Relaxed structures from a DFT study of Se on O's site in Ta2O5 (C2/c)

They can include metastable forms and reference structures, such as a clean host or a free molecule. Learned potentials proposed many of the starting structures, and made any amorphous part.

A periodic cell (O119SeTa48, charge +6), relaxed in r2SCAN:
168
Lattice="-12.8228 0 -0.0563 -3.7247 7.3006 -10.7666 -3.7247 -7.3006 -10.7666" pbc="T T T"
O -17.805 -0.358 -20.916
O -7.763 0.45 -20.189
O -10.567 -0.34 -19.532
O -13.119 0.332 -19.035
O -15.981 -0.275 -18.757
O -18.501 0.331 -18.263
O -12.057 -2.061 -18.172
Ta -16.611 1.198 -17.69
Ta -10.214 -1.18 -17.594
Ta -6.596 -1.209 -17.51
O -14.887 1.966 -17.518
O -8.408 -0.506 -17.394
Ta -13.115 1.217 -17.397
O -17.717 -2.131 -16.885
O -11.266 0.353 -16.878
O -17.825 2.74 -16.867
O -13.771 -0.285 -16.349
O -16.62 0.241 -16.107
O -10.191 -2.121 -15.991
O -10.168 2.695 -15.998
O -7.452 -2.401 -15.936
O -6.25 -0.233 -15.572
O -12.726 -2.769 -15.511
O -12.735 2.099 -15.505
Ta -17.244 -1.255 -14.989
Ta -17.108 3.734 -15.018
Ta -10.905 -3.667 -14.925
O -9.23 0.422 -14.9
Ta -10.978 1.248 -14.914
Se -7.138 2.554 -14.907
O -15.462 2.908 -14.868
O -9.118 -4.394 -14.847
O -15.513 -1.972 -14.832
Ta -13.681 3.723 -14.763
Ta -13.739 -1.227 -14.746
Ta -7.826 -0.749 -14.67
Ta -7.324 -3.863 -14.64
O -11.933 -0.336 -14.175
O -5.598 2.247 -14.16
O -11.895 4.536 -14.19
O -5.567 -2.711 -14.109
O -14.428 -4.591 -13.671
O -14.437 0.31 -13.704
O -14.446 5.165 -13.685
O -8.141 2.813 -13.638
O -8.178 -2.238 -13.504
O -17.367 -0.209 -13.462
O -17.35 -5.109 -13.413
O -10.918 -2.694 -13.358
O -17.281 4.638 -13.445
O -10.899 2.172 -13.326
O -7.154 0.052 -13.011
O -7.032 -4.511 -12.777
O -13.421 -2.074 -12.826
O -13.401 2.816 -12.825
O -7.009 5.212 -12.82
Ta -11.593 -6.078 -12.224
Ta -5.127 -3.616 -12.195
O -16.203 -2.901 -12.158
Ta -11.591 -1.207 -12.233
Ta -5.183 1.19 -12.21
O -16.277 1.93 -12.209
Ta -11.554 3.693 -12.244
Ta -5.154 6.117 -12.21
O -9.809 -5.346 -12.098
Ta -14.424 -3.639 -12.099
O -9.802 -0.525 -12.086
Ta -14.441 1.283 -12.147
O -9.77 4.397 -12.124
Ta -14.438 6.107 -12.086
Ta -8.072 -6.045 -11.915
Ta -8.01 3.778 -11.822
Ta -8.102 -1.297 -11.702
O -12.602 -4.516 -11.485
O -12.61 0.366 -11.524
O -6.225 2.736 -11.498
O -12.58 5.223 -11.502
O -6.21 -2.127 -11.402
O -15.137 -0.251 -11.091
O -15.116 -5.141 -11.001
O -8.694 2.162 -10.952
O -15.091 4.588 -10.985
O -8.763 -2.845 -10.882
O -8.695 7 -10.936
O -11.583 -2.167 -10.654
O -5.202 0.221 -10.673
O -11.551 2.745 -10.659
O -5.174 5.085 -10.677
O -11.578 -7.034 -10.649
O -5.157 -4.618 -10.643
O -14.087 -2.762 -10.151
O -14.08 2.071 -10.177
O -7.673 -5.236 -10.084
O -7.689 -0.348 -10.055
O -7.675 4.545 -10.078
Ta -12.252 -3.656 -9.559
Ta -12.206 1.233 -9.624
Ta -12.225 6.036 -9.575
Ta -15.091 -6.132 -9.461
Ta -5.788 -6.109 -9.518
Ta -5.781 -1.281 -9.461
Ta -15.085 -1.176 -9.528
O -10.453 0.502 -9.461
Ta -5.751 3.62 -9.491
O -10.488 -4.403 -9.381
O -4.015 -1.962 -9.396
O -4.026 2.873 -9.441
Ta -15.068 3.596 -9.432
O -10.454 5.356 -9.429
Ta -8.713 1.287 -9.305
Ta -8.712 6.139 -9.279
Ta -8.727 -3.744 -9.212
O -13.293 -5.198 -8.8
O -13.24 -0.337 -8.848
O -6.834 2.106 -8.79
O -13.277 4.517 -8.816
O -6.818 -2.794 -8.741
O -2.975 -4.609 -8.266
O -9.329 -2.149 -8.256
O -2.939 0.288 -8.314
O -9.37 2.76 -8.264
O -3 5.068 -8.231
O -12.257 -2.68 -7.977
O -12.243 2.142 -8.003
O -5.817 -5.154 -7.937
O -5.805 -0.259 -7.939
O -5.801 4.614 -7.944
O -14.737 -1.988 -7.557
O -14.752 2.751 -7.463
O -8.325 -4.529 -7.373
O -8.319 0.378 -7.428
Ta -12.804 -1.07 -6.988
Ta -2.772 -3.485 -6.877
Ta -12.909 3.61 -6.896
Ta -6.436 -3.651 -6.816
O -11.07 -0.449 -6.76
Ta -6.468 1.276 -6.837
O -11.155 4.379 -6.771
O -4.625 -3.071 -6.658
Ta -9.268 -1.186 -6.674
Ta -2.927 1.177 -6.713
O -4.684 1.942 -6.737
Ta -9.379 3.701 -6.648
O -13.889 0.371 -6.16
O -7.481 -2.086 -6.103
O -7.505 2.809 -6.107
O -10.017 -2.686 -5.597
O -3.533 -0.341 -5.556
O -10.016 2.169 -5.58
O -13.042 -2.125 -5.389
O -6.477 0.296 -5.266
O -12.917 2.698 -5.292
O -2.616 2.084 -4.754
O -8.987 -0.339 -4.741
O -2.833 -3.09 -4.644
Ta -7.143 -1.182 -4.158
Ta -13.527 1.183 -4.193
O -11.786 0.472 -4.077
O -5.389 -1.93 -4.045
Ta -10.007 1.213 -4.001
Ta -3.702 -1.056 -3.85
O -1.786 -0.352 -3.401
O -8.189 2.092 -3.412
O -4.344 0.385 -2.868
O -7.162 -0.258 -2.567
O -9.683 0.347 -2.049
O -12.482 -0.483 -1.396
O -2.457 0.331 -0.701

A periodic cell (O119SeTa48, charge +5, atomic moments summing to 0.8 μB), relaxed in r2SCAN:
168
Lattice="-12.8228 0 -0.0563 -3.7247 7.3006 -10.7666 -3.7247 -7.3006 -10.7666" pbc="T T T"
O -17.809 -0.317 -20.891
O -7.767 0.478 -20.158
O -10.566 -0.336 -19.526
O -13.112 0.321 -19.03
O -15.973 -0.246 -18.741
O -12.052 -2.062 -18.172
O -18.481 0.327 -18.229
Ta -10.208 -1.167 -17.594
Ta -16.605 1.231 -17.647
Ta -6.59 -1.206 -17.494
O -14.873 1.977 -17.503
O -8.402 -0.488 -17.377
Ta -13.108 1.21 -17.402
O -17.712 -2.135 -16.876
O -11.271 0.353 -16.871
O -17.774 2.755 -16.839
O -13.771 -0.283 -16.336
O -16.591 0.229 -16.092
O -10.201 -2.139 -16.014
O -10.147 2.672 -15.991
O -7.46 -2.373 -15.91
O -6.212 -0.256 -15.568
O -12.723 -2.765 -15.502
O -12.75 2.109 -15.492
Ta -17.226 -1.26 -14.976
Ta -17.185 3.817 -15.02
Ta -10.899 -3.662 -14.921
O -9.313 0.322 -14.861
Ta -11.008 1.268 -14.9
Se -7.193 2.167 -14.885
O -15.513 2.948 -14.87
O -9.109 -4.386 -14.838
O -15.502 -1.991 -14.818
Ta -13.735 -1.224 -14.736
Ta -13.746 3.725 -14.75
Ta -7.316 -3.849 -14.624
Ta -7.808 -0.723 -14.638
O -11.954 -0.33 -14.158
O -5.605 2.241 -14.168
O -11.9 4.545 -14.181
O -5.564 -2.699 -14.095
O -14.452 0.306 -13.69
O -8.133 2.86 -13.697
O -14.436 5.186 -13.654
O -14.423 -4.592 -13.649
O -8.171 -2.215 -13.489
O -17.349 -0.209 -13.453
O -17.34 -5.086 -13.41
O -10.908 -2.68 -13.359
O -17.268 4.656 -13.401
O -10.905 2.179 -13.313
O -7.13 0.054 -12.963
O -7.024 -4.501 -12.771
O -13.416 -2.072 -12.809
O -13.412 2.821 -12.823
O -6.985 5.218 -12.802
Ta -11.572 -6.058 -12.215
Ta -5.12 -3.609 -12.181
Ta -11.589 -1.202 -12.224
Ta -5.169 1.197 -12.206
O -16.266 1.937 -12.192
Ta -11.565 3.724 -12.246
Ta -5.152 6.133 -12.2
O -9.791 -5.345 -12.111
Ta -14.418 -3.637 -12.081
O -16.198 -2.89 -12.145
O -9.799 -0.519 -12.065
Ta -14.439 1.282 -12.135
O -9.769 4.396 -12.133
Ta -14.437 6.145 -12.061
Ta -8.051 -6.091 -11.973
Ta -8 3.769 -11.888
Ta -8.106 -1.295 -11.672
O -12.596 -4.507 -11.473
O -12.606 0.372 -11.519
O -6.213 2.739 -11.505
O -12.582 5.245 -11.488
O -6.211 -2.126 -11.383
O -15.126 -0.248 -11.062
O -8.678 2.163 -10.956
O -15.091 4.617 -10.971
O -15.124 -5.104 -10.949
O -8.768 -2.843 -10.865
O -8.694 7.006 -10.925
O -5.199 0.222 -10.669
O -11.56 2.759 -10.666
O -5.169 5.112 -10.66
O -11.567 -7.014 -10.641
O -5.146 -4.608 -10.63
O -11.577 -2.163 -10.649
O -14.08 2.087 -10.172
O -7.669 -5.233 -10.074
O -14.076 -2.754 -10.131
O -7.676 4.54 -10.108
O -7.686 -0.345 -10.035
Ta -12.201 1.245 -9.624
Ta -12.237 6.076 -9.554
Ta -5.802 -6.094 -9.507
Ta -12.247 -3.647 -9.537
Ta -15.071 -1.175 -9.497
O -10.448 0.519 -9.465
Ta -5.764 3.636 -9.5
Ta -15.105 -6.078 -9.395
O -10.483 -4.402 -9.371
O -4.007 -1.955 -9.383
Ta -5.77 -1.28 -9.45
O -4.029 2.895 -9.447
Ta -15.07 3.613 -9.43
O -10.462 5.372 -9.428
Ta -8.705 1.305 -9.307
Ta -8.71 6.116 -9.291
Ta -8.711 -3.772 -9.211
O -13.277 -5.181 -8.772
O -13.237 -0.318 -8.846
O -6.834 2.117 -8.787
O -13.275 4.539 -8.81
O -6.808 -2.791 -8.726
O -2.937 0.303 -8.303
O -9.371 2.768 -8.258
O -9.313 -2.158 -8.242
O -3.002 5.077 -8.219
O -2.948 -4.617 -8.131
O -12.242 -2.652 -7.975
O -12.234 2.158 -8.003
O -5.802 4.628 -7.951
O -5.814 -5.14 -7.923
O -5.793 -0.248 -7.932
O -14.723 -1.981 -7.52
O -14.742 2.777 -7.467
O -8.325 -4.531 -7.358
O -8.31 0.384 -7.424
Ta -12.787 -1.046 -6.967
Ta -12.896 3.624 -6.896
Ta -6.429 -3.643 -6.798
O -11.047 -0.413 -6.779
Ta -6.47 1.276 -6.83
O -4.691 1.981 -6.752
O -11.144 4.396 -6.767
Ta -2.775 -3.431 -6.738
Ta -9.264 -1.187 -6.676
Ta -2.935 1.219 -6.717
O -4.641 -3.02 -6.629
Ta -9.372 3.707 -6.64
O -13.894 0.386 -6.152
O -7.475 -2.087 -6.087
O -7.508 2.81 -6.1
O -10.018 -2.665 -5.577
O -3.578 -0.26 -5.564
O -10.016 2.182 -5.566
O -12.896 -2.078 -5.367
O -6.48 0.303 -5.262
O -12.904 2.709 -5.297
O -2.605 2.119 -4.758
O -2.608 -2.774 -4.729
O -8.978 -0.328 -4.732
Ta -13.523 1.196 -4.188
O -5.371 -1.91 -4.058
Ta -7.14 -1.185 -4.142
O -11.78 0.487 -4.071
Ta -9.996 1.214 -3.994
Ta -3.625 -1.152 -3.946
O -1.764 -0.319 -3.392
O -8.183 2.103 -3.405
O -4.277 0.321 -2.846
O -7.155 -0.251 -2.557
O -9.673 0.366 -2.039
O -12.482 -0.452 -1.382
O -2.449 0.351 -0.683

A periodic cell (O49SeTa20, charge +4), relaxed in r2SCAN:
70
Lattice="6.4114 -7.3006 0.0282 -7.7548 -2.4335 5.341 -5.068 -7.3006 -5.3974" pbc="T T T"
Ta -0.739 -13.409 -4.156
O -5.392 -6.87 -4.104
Ta -3.68 -11.046 -4.023
Ta -3.665 -6.117 -3.971
O -1.759 -14.98 -3.395
O -1.715 -10.101 -3.403
O -4.26 -9.497 -2.955
O 2.1 -11.909 -2.843
O -0.752 -12.49 -2.558
O -7.2 -10.033 -2.603
O -0.742 -7.6 -2.536
O 3.169 -9.3 -2.092
O -3.27 -6.966 -2.079
O -3.246 -11.811 -2.026
Ta -1.486 -10.929 -1.61
Ta -7.787 -8.5 -1.471
Ta -1.419 -6.113 -1.468
Ta 2.316 -10.784 -1.41
Ta -4.264 -8.527 -1.399
O -6.035 -7.795 -1.423
O -6.038 -12.619 -1.34
O 0.341 -5.387 -1.335
Ta -4.277 -13.362 -1.227
O 0.39 -10.458 -1.218
Ta 2.07 -6.208 -1.191
O -2.427 -14.263 -0.711
O -8.839 -11.818 -0.72
O -2.415 -9.401 -0.723
O 3.979 -6.974 -0.693
O -2.627 -4.596 -0.72
O -4.95 -10.017 -0.292
O -4.944 -14.871 -0.181
O 1.455 -7.725 -0.207
O 1.46 -2.755 -0.177
O -7.815 -14.325 0.132
O -7.815 -9.472 0.107
O -1.472 -6.996 0.134
O -1.565 -2.238 0.061
O -1.293 -11.92 0.152
O -3.86 -12.472 0.633
O -10.344 -10.091 0.633
O -3.977 -7.657 0.566
O -4.075 -2.908 0.648
O 2.456 -5.284 0.689
Se -5.96 -4.103 0.815
Ta -8.41 -10.976 1.213
Ta -2.096 -8.507 1.218
Ta -8.571 -6.181 1.234
Ta -4.907 -10.852 1.322
O -6.725 -6.814 1.268
O -0.376 -4.423 1.288
Ta -2.152 -3.715 1.25
O -6.66 -11.674 1.379
O -0.333 -9.057 1.459
Ta 1.478 -8.413 1.544
Ta -4.917 -6.441 1.673
O -3.081 -10.082 1.964
O -9.544 -7.671 1.962
O -3.237 -5.25 1.968
O -5.578 -9.362 2.431
O 0.801 -6.917 2.509
O -5.73 -4.695 2.559
O -2.208 -7.528 2.795
O -8.517 -5.142 2.76
O -4.627 -2.117 3.316
O -4.672 -6.97 3.476
Ta -2.701 -10.912 3.92
O -0.939 -10.229 4.045
Ta -2.707 -6.054 3.973
Ta -5.585 -3.596 4.248

A periodic cell (O49SeTa20, charge +6), relaxed in r2SCAN:
70
Lattice="6.4114 -7.3006 0.0282 -7.7548 -2.4335 5.341 -5.068 -7.3006 -5.3974" pbc="T T T"
Ta -0.774 -13.515 -4.238
O -5.408 -6.836 -4.058
Ta -3.674 -11.049 -3.963
Ta -3.638 -6.1 -3.975
O -1.805 -14.983 -3.404
O -1.691 -10.131 -3.41
O -4.234 -9.466 -2.852
O 2.121 -11.93 -2.745
O -7.08 -9.965 -2.587
O -0.801 -7.605 -2.482
O -0.637 -12.624 -2.353
O 3.186 -9.313 -2.092
O -3.174 -11.797 -2.035
O -3.291 -6.934 -2.018
Ta -1.504 -10.661 -1.583
Ta -7.989 -8.622 -1.521
O -6.149 -7.523 -1.392
Ta -1.462 -6.093 -1.405
O 0.315 -5.346 -1.364
Ta -4.205 -13.386 -1.303
O -5.954 -12.577 -1.264
Ta 2.266 -10.732 -1.341
O 0.357 -10.348 -1.307
Ta -4.266 -8.483 -1.312
Ta 1.997 -6.197 -1.156
Se -6.28 -5.775 -0.84
O -2.409 -14.271 -0.718
O -8.822 -11.802 -0.69
O -2.477 -9.316 -0.658
O -2.637 -4.585 -0.651
O 3.979 -6.966 -0.639
O -5.029 -9.892 -0.226
O 1.404 -7.718 -0.19
O -4.911 -14.802 -0.127
O -1.208 -12.064 -0.104
O 1.449 -2.76 -0.135
O -1.506 -2.212 0.05
O -7.797 -9.401 0.142
O -1.434 -6.983 0.201
O -7.821 -14.305 0.265
O -10.337 -10.071 0.641
O -3.986 -7.522 0.648
O -3.778 -12.407 0.653
O 2.448 -5.283 0.731
O -4.044 -2.894 0.662
O -6.592 -6.6 0.97
Ta -8.462 -10.877 1.21
Ta -2.118 -3.64 1.226
O -6.698 -11.625 1.337
Ta -2.107 -8.429 1.339
Ta -8.613 -6.105 1.253
O -0.365 -4.409 1.318
Ta -4.958 -10.844 1.354
O -0.395 -9.255 1.378
Ta 1.375 -8.605 1.459
Ta -4.803 -6.226 1.881
O -3.111 -10.019 2.004
O -9.511 -7.621 1.99
O -3.138 -5.212 2.069
O -5.612 -9.392 2.499
O 0.775 -7.043 2.528
O -5.641 -4.584 2.499
O -8.422 -5.096 2.761
O -2.146 -7.498 2.924
O -4.621 -2.118 3.353
O -4.651 -6.983 3.538
Ta -2.67 -10.885 3.887
O -0.949 -10.176 4.089
Ta -2.605 -6.002 4.127
Ta -5.644 -3.722 4.165

A periodic cell (O119SeTa48, charge +6), relaxed in r2SCAN:
168
Lattice="-12.8228 0 -0.0563 -3.7247 7.3006 -10.7666 -3.7247 -7.3006 -10.7666" pbc="T T T"
O -17.838 -0.327 -20.878
O -7.808 0.484 -20.18
O -10.605 -0.364 -19.567
O -13.094 0.265 -19.012
O -16.01 -0.276 -18.695
O -9.425 1.966 -18.532
O -12.104 -2.112 -18.175
O -18.533 0.349 -18.176
Ta -10.417 -1.35 -17.614
Ta -16.639 1.201 -17.62
O -8.56 -0.25 -17.5
O -14.869 1.927 -17.496
Ta -6.582 -1.276 -17.39
Ta -13.1 1.181 -17.428
Se -8.673 1.46 -16.998
O -17.701 -2.054 -16.864
O -11.24 0.307 -16.865
O -17.836 2.726 -16.846
O -7.446 -2.619 -16.263
O -13.733 -0.265 -16.294
O -9.992 2.478 -16.266
O -10.254 -2.171 -15.997
O -16.677 0.283 -16.019
O -12.758 -2.793 -15.48
O -6.382 -0.246 -15.457
O -12.608 2.127 -15.497
O -8.989 0.659 -15.134
Ta -17.284 3.65 -15.003
Ta -10.921 -3.709 -14.88
Ta -17.315 -1.205 -14.878
Ta -11.006 1.169 -14.867
O -15.526 2.942 -14.886
O -9.129 -4.36 -14.785
O -15.563 -1.929 -14.813
Ta -7.367 -3.643 -14.707
Ta -13.78 -1.279 -14.732
Ta -13.756 3.705 -14.73
Ta -7.21 1.057 -14.266
O -11.877 -0.363 -14.155
O -11.9 4.546 -14.164
O -5.523 -2.738 -14.121
O -5.527 2.067 -14.102
O -14.374 0.303 -13.678
O -8.027 2.709 -13.658
O -14.449 -4.595 -13.62
O -8.013 -2.133 -13.566
O -14.43 5.149 -13.636
O -10.832 2.187 -13.378
O -17.311 4.561 -13.398
O -17.35 -5.137 -13.336
O -10.919 -2.726 -13.311
O -17.352 -0.203 -13.322
O -7.027 -4.503 -12.759
O -13.422 -2.067 -12.801
O -13.341 2.8 -12.84
O -6.999 5.202 -12.805
O -7.035 0.32 -12.606
Ta -11.617 -6.036 -12.171
Ta -5.168 -3.644 -12.165
Ta -11.554 -1.249 -12.188
Ta -11.554 3.725 -12.221
Ta -5.149 6.044 -12.25
Ta -8.084 -6.031 -12.071
O -9.831 -5.319 -12.114
Ta -14.46 -3.62 -12.057
O -16.235 -2.91 -12.143
O -9.788 -0.499 -12.134
Ta -14.309 1.244 -12.103
Ta -4.974 1.338 -12.105
O -16.089 2.048 -12.142
O -9.766 4.396 -12.136
Ta -8.017 3.677 -12.035
Ta -14.46 6.116 -12.034
Ta -8.095 -1.366 -11.888
O -12.627 -4.494 -11.451
O -12.567 0.348 -11.487
O -6.131 2.789 -11.463
O -12.581 5.227 -11.466
O -6.184 -2.086 -11.409
O -15.125 -0.234 -11.051
O -8.709 7.04 -10.966
O -15.129 -5.094 -10.905
O -8.762 -2.816 -10.881
O -8.641 2.151 -10.948
O -15.093 4.607 -10.945
O -11.541 2.709 -10.679
O -11.609 -6.997 -10.601
O -5.198 -4.593 -10.569
O -11.547 -2.168 -10.604
O -5.078 0.33 -10.559
O -5.172 5.142 -10.644
O -7.686 -5.247 -10.053
O -14.088 -2.731 -10.11
O -7.662 -0.382 -10.054
O -14.049 2.099 -10.126
O -7.677 4.523 -10.111
Ta -5.852 -6.223 -9.671
Ta -12.193 1.23 -9.551
Ta -12.314 -3.635 -9.507
Ta -5.776 -1.163 -9.538
Ta -15.102 -1.128 -9.462
Ta -5.809 3.642 -9.507
Ta -12.257 6.071 -9.531
Ta -15.115 -6.089 -9.359
O -10.534 -4.424 -9.388
O -4.024 -1.917 -9.399
O -10.437 0.493 -9.446
Ta -8.667 1.216 -9.354
O -4.052 2.933 -9.435
Ta -15.08 3.612 -9.391
O -10.492 5.364 -9.45
Ta -8.715 6.07 -9.417
Ta -8.788 -3.793 -9.277
O -13.307 -5.192 -8.751
O -6.754 -2.858 -8.787
O -13.24 -0.319 -8.806
O -6.833 2.106 -8.763
O -13.285 4.535 -8.782
O -2.933 0.332 -8.252
O -9.275 -2.207 -8.193
O -9.363 2.697 -8.242
O -2.976 5.143 -8.202
O -2.989 -4.621 -8.11
O -12.221 2.171 -7.955
O -12.276 -2.673 -7.937
O -5.851 -0.311 -7.904
O -5.748 4.643 -7.93
O -14.76 -1.979 -7.503
O -8.27 -4.54 -7.393
O -8.333 0.346 -7.399
O -14.758 2.801 -7.428
Ta -6.573 -3.411 -6.975
Ta -12.871 -1.095 -6.883
Ta -12.909 3.634 -6.861
O -11.114 -0.428 -6.76
Ta -6.501 1.243 -6.809
Ta -2.821 -3.419 -6.711
O -4.721 -3.043 -6.681
Ta -9.364 -1.157 -6.658
O -4.732 1.95 -6.732
O -11.155 4.389 -6.739
Ta -2.963 1.249 -6.645
Ta -9.425 3.584 -6.627
O -13.928 0.376 -6.122
O -7.534 2.777 -6.073
O -7.483 -2.081 -6.036
O -10.002 -2.69 -5.561
O -3.599 -0.292 -5.554
O -10.068 2.124 -5.543
O -12.993 -2.167 -5.341
O -12.939 2.727 -5.263
O -6.512 0.296 -5.222
O -2.698 -2.876 -4.729
O -9.02 -0.351 -4.712
O -2.628 2.124 -4.696
Ta -13.617 1.219 -4.155
Ta -7.172 -1.158 -4.065
O -11.844 0.492 -4.067
O -5.416 -1.93 -4.047
Ta -3.652 -1.222 -3.96
Ta -10.071 1.178 -3.937
O -1.798 -0.358 -3.389
O -8.217 2.076 -3.38
O -4.312 0.285 -2.859
O -7.169 -0.25 -2.485
O -9.7 0.351 -2.018
O -12.497 -0.493 -1.411
O -2.448 0.333 -0.69

A periodic cell (O49SeTa20, charge +6), relaxed in r2SCAN:
70
Lattice="6.4114 -7.3006 0.0282 -7.7548 -2.4335 5.341 -5.068 -7.3006 -5.3974" pbc="T T T"
Ta -0.672 -13.356 -4.168
Ta -3.779 -11.072 -4.055
O -5.364 -6.855 -4.072
Ta -3.645 -6.076 -3.945
O -1.747 -14.982 -3.41
O -1.675 -10.084 -3.43
O -4.253 -9.511 -3.001
O 2.132 -11.848 -2.857
O -7.25 -10.069 -2.598
O -0.764 -12.535 -2.513
O -0.742 -7.557 -2.53
O -3.265 -11.843 -2.094
O 3.106 -9.19 -2.07
O -3.243 -6.955 -2.074
Ta -1.489 -10.901 -1.715
Ta -7.758 -8.498 -1.459
O -6.045 -12.652 -1.399
Ta 2.28 -10.722 -1.413
Ta -4.233 -8.534 -1.447
O -6.004 -7.806 -1.428
Ta -1.414 -6.098 -1.425
Ta -4.291 -13.398 -1.294
O 0.361 -10.424 -1.287
O 0.358 -5.401 -1.301
Ta 2.083 -6.22 -1.085
O -2.405 -9.416 -0.759
O -2.404 -14.216 -0.729
O -8.812 -11.779 -0.715
O -2.681 -4.615 -0.712
O 3.978 -6.98 -0.646
O -4.944 -10.003 -0.316
O -4.91 -14.855 -0.174
O 1.427 -7.771 -0.212
O 1.46 -2.763 -0.197
O -7.789 -14.295 0.142
O -7.794 -9.405 0.139
O -1.327 -7.094 0.148
O -1.591 -2.287 0.092
O -1.355 -11.718 0.302
O -3.827 -7.727 0.527
O -3.88 -12.452 0.6
O -10.336 -10.069 0.634
O 2.43 -5.309 0.704
O -4.072 -2.892 0.65
Se 0.261 -11.288 0.909
Ta -8.379 -10.917 1.218
Ta -2.042 -8.551 1.187
O -6.688 -6.672 1.164
Ta -8.595 -6.171 1.218
Ta -4.813 -10.836 1.283
O -0.205 -9.597 1.317
O -0.454 -4.46 1.256
Ta -2.262 -3.785 1.271
O -6.606 -11.528 1.424
Ta 1.617 -8.432 1.557
Ta -4.936 -6.864 1.798
O -3.059 -10.084 1.962
O -9.504 -7.663 1.977
O -3.374 -5.363 1.978
O -5.393 -8.886 2.328
O 0.662 -7.075 2.482
O -5.886 -4.577 2.48
O -2.233 -7.579 2.743
O -8.596 -5.166 2.775
O -4.624 -2.11 3.327
O -4.687 -6.893 3.666
Ta -2.71 -10.957 3.978
Ta -2.745 -6.019 3.956
O -0.962 -10.223 4.095
Ta -5.603 -3.582 4.285

A periodic cell (O49SeTa20, charge +6), relaxed in r2SCAN:
70
Lattice="6.4114 -7.3006 0.0282 -7.7548 -2.4335 5.341 -5.068 -7.3006 -5.3974" pbc="T T T"
Ta -0.779 -13.506 -4.308
Ta -3.537 -6.094 -4.097
Ta -3.578 -11.001 -4.006
O -5.39 -6.735 -4.03
O -1.787 -14.934 -3.377
O -1.683 -10.16 -3.365
O -4.184 -9.46 -2.903
O 1.927 -11.98 -2.61
O -7.092 -9.95 -2.549
O -1.054 -7.546 -2.522
O -0.519 -12.672 -2.34
O 3.166 -9.263 -2.074
O -3.137 -11.841 -2.05
O -3.68 -6.827 -1.938
Se -5.415 -5.88 -1.555
Ta -7.916 -8.54 -1.453
O -6.001 -7.612 -1.476
Ta -1.42 -10.894 -1.419
Ta -1.468 -6.014 -1.408
Ta -4.238 -13.3 -1.273
O -5.999 -12.54 -1.292
Ta -4.183 -8.701 -1.256
O 0.288 -5.362 -1.318
O 0.412 -10.371 -1.219
Ta 2.005 -6.207 -1.184
Ta 2.296 -10.575 -1.141
O -2.455 -14.25 -0.672
O -8.83 -11.779 -0.683
O -2.433 -9.369 -0.678
O 3.988 -6.97 -0.669
O -2.671 -4.559 -0.636
O -5.157 -9.971 -0.264
O -4.996 -14.812 -0.213
O 1.441 -7.731 -0.195
O 1.497 -2.755 -0.195
O -1.45 -11.882 0.136
O -1.508 -6.997 0.146
O -1.526 -2.223 0.057
O -7.844 -14.277 0.216
O -7.852 -9.419 0.152
O -10.376 -10.069 0.603
O -3.937 -12.438 0.659
O -3.993 -7.603 0.667
O 2.473 -5.285 0.709
O -4.013 -2.831 0.722
Ta -8.511 -10.967 1.246
O -6.668 -6.713 1.247
Ta -8.487 -6.082 1.203
Ta -2.094 -8.454 1.34
Ta -2.068 -3.669 1.315
O -6.737 -11.604 1.438
Ta -4.962 -10.888 1.354
O -0.356 -9.211 1.413
O -0.303 -4.362 1.352
Ta 1.389 -8.488 1.543
Ta -4.889 -6.287 1.8
O -3.124 -10.035 1.982
O -9.656 -7.585 1.996
O -3.134 -5.213 2.052
O -5.599 -4.551 2.421
O -5.631 -9.383 2.486
O 0.755 -6.963 2.53
O -8.488 -5.139 2.796
O -2.135 -7.509 2.911
O -4.58 -2.066 3.369
O -4.67 -6.98 3.497
Ta -2.637 -10.931 3.888
O -0.93 -10.185 4.074
Ta -2.643 -5.996 4.06
Ta -5.604 -3.705 4.066

A periodic cell (O49SeTa20, charge +5, atomic moments summing to 0.8 μB), relaxed in r2SCAN:
70
Lattice="6.4114 -7.3006 0.0282 -7.7548 -2.4335 5.341 -5.068 -7.3006 -5.3974" pbc="T T T"
Ta -0.764 -13.485 -4.219
O -5.399 -6.821 -4.063
Ta -3.665 -11.043 -3.97
Ta -3.625 -6.107 -3.967
O -1.779 -14.98 -3.387
O -1.697 -10.111 -3.419
O -4.213 -9.496 -2.855
O 2.129 -11.934 -2.745
O -7.141 -10.059 -2.575
O -0.782 -7.618 -2.475
O -0.624 -12.516 -2.415
O 3.187 -9.335 -2.056
O -3.16 -11.8 -2.029
O -3.274 -6.953 -2.023
Ta -1.487 -10.643 -1.579
Ta -7.906 -8.624 -1.515
O -6.074 -7.774 -1.498
Ta -1.457 -6.118 -1.395
Ta -4.173 -13.384 -1.288
O -5.936 -12.593 -1.269
Ta 2.245 -10.752 -1.327
O 0.366 -10.277 -1.324
Ta -4.279 -8.498 -1.314
O 0.316 -5.367 -1.343
Ta 2.007 -6.208 -1.15
Se -6.406 -5.758 -0.829
O -2.376 -14.269 -0.701
O -8.809 -11.803 -0.691
O -2.439 -9.321 -0.629
O 3.982 -6.967 -0.626
O -2.638 -4.61 -0.645
O -4.954 -9.951 -0.206
O 1.42 -7.714 -0.157
O -4.884 -14.813 -0.122
O 1.468 -2.76 -0.141
O -1.218 -11.954 -0.03
O -1.501 -2.219 0.084
O -7.812 -14.307 0.23
O -7.779 -9.409 0.154
O -1.428 -6.998 0.215
O -10.322 -10.072 0.65
O -3.781 -12.432 0.676
O -3.985 -7.547 0.655
O 2.462 -5.282 0.735
O -4.04 -2.906 0.665
Ta -8.449 -10.887 1.21
O -6.63 -6.633 1.153
Ta -2.116 -3.69 1.22
O -6.69 -11.644 1.332
Ta -2.097 -8.46 1.345
Ta -8.591 -6.118 1.292
O -0.353 -4.426 1.314
Ta -4.939 -10.88 1.372
O -0.371 -9.25 1.412
Ta 1.405 -8.613 1.491
Ta -4.834 -6.258 1.868
O -3.1 -10.037 2.031
O -9.503 -7.629 2.009
O -3.133 -5.246 2.067
O -5.606 -9.421 2.516
O 0.8 -7.039 2.544
O -5.605 -4.572 2.504
O -8.435 -5.101 2.8
O -2.135 -7.514 2.924
O -4.603 -2.112 3.364
O -4.652 -6.997 3.534
Ta -2.67 -10.89 3.928
O -0.943 -10.188 4.108
Ta -2.594 -5.997 4.095
Ta -5.618 -3.706 4.156
